Relaxed surfaces of Lu5Ge3 (P63/mcm)

Miller indices refer to the conventional cell with roughly a = 8.2 Å, c = 6.2 Å. A slab's termination, or an adsorbate's site, needn't be the most stable one. Unless it was free, the lattice is the bulk crystal's, which may come from another functional.

A (0001) slab with Ge3Lu3 beyond the crystal's formula (Ge24Lu38), relaxed in r2SCAN:
62
Lattice="8.2419 0 0 0 14.2755 0 0 0 27.6186" pbc="T T F"
Lu 4.135 11.886 7.727
Ge 5.688 9.987 9.086
Ge 1.708 11.511 9.097
Ge 5.029 14.17 9.098
Lu 7.178 1.828 9.313
Ge 1.564 2.732 9.278
Ge 5.693 4.405 9.262
Lu 3.046 5.303 9.331
Lu 6.232 7.145 9.332
Ge 0.944 7.156 9.286
Lu 2.064 0.02 9.402
Lu 3.084 8.899 9.425
Lu 7.264 12.478 9.398
Lu 4.116 2.362 10.526
Lu 8.228 4.762 10.554
Lu 0.015 9.537 10.562
Lu 4.133 11.886 10.811
Ge 6.598 2.806 12.232
Ge 2.486 4.326 12.246
Lu 5.121 5.402 12.242
Ge 7.371 7.155 12.248
Ge 3.243 0.004 12.279
Lu 0.99 1.755 12.257
Lu 2.104 7.131 12.286
Lu 5.132 8.862 12.345
Ge 2.498 9.943 12.295
Ge 6.648 11.45 12.281
Lu 1.014 12.537 12.349
Lu 6.244 14.271 12.31
Lu 4.112 2.386 13.739
Lu 8.23 4.768 13.806
Lu 0.012 9.508 13.812
Lu 4.13 11.89 13.879
Lu 1.998 0.004 15.309
Lu 7.228 1.739 15.27
Ge 1.594 2.825 15.337
Ge 5.744 4.332 15.324
Lu 3.11 5.413 15.273
Lu 6.138 7.145 15.332
Ge 4.999 14.272 15.34
Ge 0.871 7.12 15.371
Lu 3.121 8.873 15.377
Ge 5.756 9.949 15.372
Ge 1.644 11.47 15.387
Lu 7.252 12.521 15.362
Lu 4.109 2.389 16.807
Lu 8.227 4.739 17.056
Lu 0.014 9.514 17.064
Lu 4.126 11.913 17.092
Lu 0.978 1.798 18.22
Lu 5.157 5.377 18.194
Lu 6.178 14.256 18.217
Lu 2.01 7.131 18.286
Ge 7.298 7.12 18.332
Lu 5.196 8.973 18.288
Ge 6.678 11.543 18.341
Lu 1.064 12.448 18.306
Ge 2.549 9.87 18.356
Ge 3.213 0.105 18.521
Ge 6.534 2.764 18.521
Ge 2.554 4.289 18.533
Lu 4.107 2.389 19.892

A (0001) slab with Ge3Lu3 beyond the crystal's formula (Ge12Lu18), relaxed in r2SCAN:
30
Lattice="8.2419 0 0 -4.121 7.1377 0 0 0 24.5239" pbc="T T F"
Ge 3.155 0 7.731
Ge -1.578 2.732 7.731
Ge 2.543 4.405 7.731
Lu 6.116 0 7.774
Lu 1.063 1.841 7.774
Lu -3.058 5.297 7.774
Lu 4.121 2.379 8.982
Lu 0 4.758 8.982
Lu 2.007 0 10.711
Ge 4.98 0 10.727
Lu -1.004 1.738 10.711
Ge 1.631 2.825 10.727
Ge -2.49 4.313 10.727
Lu 3.117 5.399 10.711
Lu 4.121 2.379 12.262
Lu 0 4.758 12.262
Ge 3.262 0 13.797
Lu 6.235 0 13.813
Lu 1.004 1.738 13.813
Ge -1.631 2.825 13.797
Ge 2.49 4.313 13.797
Lu -3.117 5.399 13.813
Lu 4.121 2.379 15.542
Lu 0 4.758 15.542
Lu 2.126 0 16.75
Lu -1.063 1.841 16.75
Lu 3.058 5.297 16.75
Ge 5.087 0 16.793
Ge 1.578 2.732 16.793
Ge -2.543 4.405 16.793

A (0001) slab with Lu2 beyond the crystal's formula (Ge24Lu42), relaxed in r2SCAN:
66
Lattice="8.2419 0 0 0 14.2755 0 0 0 27.6186" pbc="T T F"
Lu 7.964 9.747 7.579
Lu 4.535 11.827 7.626
Lu 8.141 4.779 7.651
Ge 0.799 7.196 8.846
Ge 1.756 11.421 8.811
Ge 1.518 2.861 9.044
Ge 5.773 4.376 9.105
Ge 5.024 14.17 9.158
Lu 2.074 0.004 9.334
Lu 3.074 5.396 9.338
Ge 5.738 9.921 9.349
Lu 7.168 1.776 9.359
Lu 6.148 7.153 9.408
Lu 3.102 8.875 9.417
Lu 7.3 12.474 9.374
Lu 4.091 2.381 10.491
Lu 0.023 4.86 10.722
Lu 0.11 9.49 10.701
Lu 4.035 11.852 10.742
Lu 1.003 1.744 12.237
Ge 6.603 2.796 12.201
Ge 2.511 4.324 12.191
Ge 6.636 11.464 12.244
Ge 3.243 14.273 12.223
Lu 5.132 5.376 12.271
Ge 7.357 7.152 12.279
Lu 5.127 8.89 12.319
Ge 2.497 9.944 12.327
Lu 6.223 14.267 12.26
Lu 2.123 7.134 12.4
Lu 1.004 12.561 12.432
Lu 4.084 2.365 13.731
Lu 0.026 4.723 13.802
Lu 8.216 9.552 13.817
Lu 4.158 11.911 13.888
Lu 7.238 1.715 15.186
Lu 6.119 7.141 15.218
Ge 5.744 4.331 15.292
Lu 3.115 5.385 15.299
Ge 0.885 7.123 15.34
Lu 3.11 8.9 15.348
Lu 2.019 0.008 15.358
Ge 4.999 0.002 15.395
Ge 1.606 2.811 15.374
Ge 5.731 9.952 15.427
Ge 1.639 11.479 15.417
Lu 7.239 12.531 15.381
Lu 4.207 2.424 16.877
Lu 8.132 4.785 16.917
Lu 8.219 9.416 16.896
Lu 4.151 11.895 17.128
Lu 0.942 1.801 18.244
Lu 5.14 5.4 18.201
Lu 2.094 7.122 18.21
Ge 2.504 4.355 18.27
Lu 5.168 8.879 18.281
Lu 1.074 12.5 18.26
Lu 6.168 14.271 18.285
Ge 3.218 0.105 18.461
Ge 2.469 9.9 18.513
Ge 6.724 11.415 18.575
Ge 6.486 2.855 18.808
Ge 7.443 7.079 18.772
Lu 3.706 2.449 19.992
Lu 0.278 4.529 20.039
Lu 0.101 9.497 19.967

A (0001) slab with Lu2 beyond the crystal's formula (Ge12Lu22), relaxed in r2SCAN:
34
Lattice="8.2419 0 0 -4.121 7.1377 0 0 0 27.6186" pbc="T T F"
Lu 4.121 2.379 7.597
Lu 0 4.758 7.597
Ge 3.275 0 8.957
Ge -1.637 2.836 8.957
Ge 2.484 4.302 8.957
Lu 6.201 0 9.384
Lu 1.02 1.767 9.384
Lu -3.101 5.371 9.384
Lu 4.121 2.379 10.69
Lu 0 4.758 10.69
Ge 5.006 0 12.238
Ge 1.618 2.802 12.238
Ge -2.503 4.336 12.238
Lu 2.013 0 12.33
Lu -1.006 1.743 12.33
Lu 3.114 5.394 12.33
Lu 4.121 2.379 13.809
Lu 0 4.758 13.809
Lu 6.229 0 15.289
Lu 1.006 1.743 15.289
Lu -3.114 5.394 15.289
Ge 3.236 0 15.38
Ge -1.618 2.802 15.38
Ge 2.503 4.336 15.38
Lu 4.121 2.379 16.929
Lu 0 4.758 16.929
Lu 2.04 0 18.234
Lu -1.02 1.767 18.234
Lu 3.101 5.371 18.234
Ge 4.967 0 18.662
Ge 1.637 2.836 18.662
Ge -2.484 4.302 18.662
Lu 4.121 2.379 20.021
Lu 0 4.758 20.021
